Relaxed structures from a DFT study of the aqueous cleavage of the Sn-O bond of Sn(OH)3-OGa(OH)2(H2O) (a cluster model of an oxide of In, Ga, Zn or Sn, such as IGZO or ITO) by oxalic acid; 3 further explicit waters

They can include metastable forms and fragments. Learned potentials proposed many of the starting structures.

The products' complex (2 C, 1 Ga, 15 H, 14 O and 1 Sn atoms, singlet), relaxed in B3LYP-D4 in a continuum of water:
33
pbc="F F F"
O 0.111 1.528 2.285
Ga -0.526 -0.049 3.071
O 0.547 -1.401 2.328
O -2.301 -0.105 2.487
O -0.51 -0.065 4.911
Sn 0.68 -0.111 -1.357
O -0.695 -1.514 -0.824
O 0.044 1.525 -0.195
O 1.84 -0.624 0.367
O 3.673 -1.666 -3.735
C 2.911 -1.023 -3.028
O 1.808 -1.478 -2.52
C 3.237 0.469 -2.671
O 2.36 1.054 -1.919
O 4.257 0.992 -3.096
O -2.813 -0.449 0.089
O -2.432 1.758 -1.32
O -0.491 0.627 -2.834
H 0.992 1.779 2.601
H 0.087 -2.243 2.193
H -2.87 -0.658 3.043
H -1.976 -0.931 -0.285
H -0.348 -2.132 -0.16
H -0.865 1.824 -0.441
H 2.581 -1.227 0.185
H 0.105 1.507 0.869
H 1.289 -1.007 1.202
H -3.002 2.477 -1.632
H -2.824 0.435 -0.383
H 0.341 -0.377 5.254
H -2.612 -0.284 1.129
H -0.67 -0.042 -3.514
H -1.929 1.411 -2.1

An intermediate (2 C, 1 Ga, 15 H, 14 O and 1 Sn atoms, singlet), relaxed in B3LYP-D4 in a continuum of water:
33
pbc="F F F"
O 0.318 -0.008 -3.74
Ga 0.866 0.202 -2.017
O 1.538 -1.453 -1.321
O 2.04 1.569 -1.599
O -0.686 0.655 -1.035
Sn -0.865 1.694 0.798
O -2.079 0.006 1.49
O 0.675 2.999 0.007
O -2.415 2.671 -0.011
O 2.982 -1.188 2.975
C 2.471 -1.091 1.848
O 3.017 -1.354 0.734
C 1.01 -0.603 1.776
O 0.882 0.613 1.382
O 0.082 -1.376 2.072
O -0.449 -2.904 -0.307
O -2.562 -1.244 -0.845
O -0.942 2.618 2.576
H 1.029 -0.323 -4.317
H 0.807 -2.075 -1.031
H 1.304 2.509 -0.652
H -1.411 -0.651 1.849
H -2.51 -0.467 0.728
H 0.331 3.788 -0.447
H -2.846 3.236 0.651
H 2.866 1.258 -1.196
H 2.17 -1.376 -0.5
H -3.312 -1.515 -1.396
H -0.315 -2.644 0.627
H -1.427 0.004 -1.159
H -0.406 -3.873 -0.324
H -0.206 2.342 3.145
H -1.958 -2.019 -0.761

The reactants' complex (2 C, 1 Ga, 15 H, 14 O and 1 Sn atoms, singlet), relaxed in B3LYP-D4 in a continuum of water:
33
pbc="F F F"
O -0.179 0.462 -3.668
Ga 0.462 0.235 -1.979
O 1.487 -1.246 -1.612
O 1.459 1.764 -1.377
O -1.033 0.355 -0.821
Sn -1.448 1.683 0.717
O -2.255 -0.146 1.687
O -0.495 3.152 -0.328
O -3.264 2.461 0.633
O 2.274 -3.338 2.392
C 1.92 -2.57 1.51
O 2.408 -2.636 0.295
C 0.9 -1.458 1.818
O 1.366 -0.293 1.89
O -0.285 -1.815 2.012
O 3.166 1.065 0.423
O -2.895 -1.538 -0.644
O -0.231 1.84 2.26
H 0.5 0.301 -4.34
H 1.484 -1.879 -2.346
H 0.816 2.436 -0.974
H -1.476 -0.761 1.912
H -2.793 -0.672 1.053
H -1.029 3.494 -1.064
H -3.905 1.922 1.126
H 2.161 1.527 -0.67
H 1.996 -1.991 -0.397
H -2.626 -2.471 -0.652
H 3.856 0.507 0.034
H -1.671 -0.413 -0.868
H 2.618 0.459 0.985
H 0.361 1.042 2.246
H -3.651 -1.479 -1.25

An intermediate (2 C, 1 Ga, 15 H, 14 O and 1 Sn atoms, singlet), relaxed in B3LYP-D4 in a continuum of water:
33
pbc="F F F"
O -0.678 3.949 -0.254
Ga -1.112 2.196 -0.098
O -2.352 1.318 -1.134
O -1.504 1.904 1.777
O 0.365 0.991 -0.277
Sn 0.225 -1.043 0.288
O 1.845 -0.877 1.493
O -1.494 -1.136 -1.006
O -1.059 -0.676 1.814
O 2.137 -3.361 -2.54
C 1.5 -2.864 -1.622
O 1.385 -1.592 -1.404
C 0.745 -3.785 -0.603
O 0.108 -3.158 0.336
O 0.785 -5 -0.729
O 2.353 1.754 1.384
O -1.175 -2.374 -3.301
O 0.518 2.884 3.087
H -0.748 4.262 -1.169
H -1.939 -0.237 -1.142
H -1.418 0.904 1.923
H -0.772 2.326 2.346
H 2.565 -1.456 1.194
H -1.359 -1.572 -1.903
H -1.888 -1.172 1.714
H -3.273 1.53 -0.915
H -1.952 -2.311 -3.88
H 1.166 1.396 0.151
H 3.259 2.032 1.185
H 2.382 0.775 1.55
H -0.441 -2.021 -3.829
H 1.263 2.561 2.522
H 0.563 3.852 3.044

A reactant or product on its own (2 C, 4 H, 7 O and 1 Sn atoms, singlet), relaxed in B3LYP-D4 in a continuum of water:
14
pbc="F F F"
O -1.182 2.906 -1.18
C -0.392 2.607 -0.317
O 0.249 3.498 0.417
C -0.034 1.14 0.033
O 0.776 0.901 0.917
O -0.656 0.25 -0.672
Sn -0.156 -1.697 -0.147
O -1.31 -2.805 -1.279
O -0.842 -2.038 1.663
O 1.74 -2.006 -0.581
H 0.84 3.05 1.057
H -0.992 -2.853 -2.197
H -0.363 -1.515 2.329
H 2.321 -1.438 -0.043
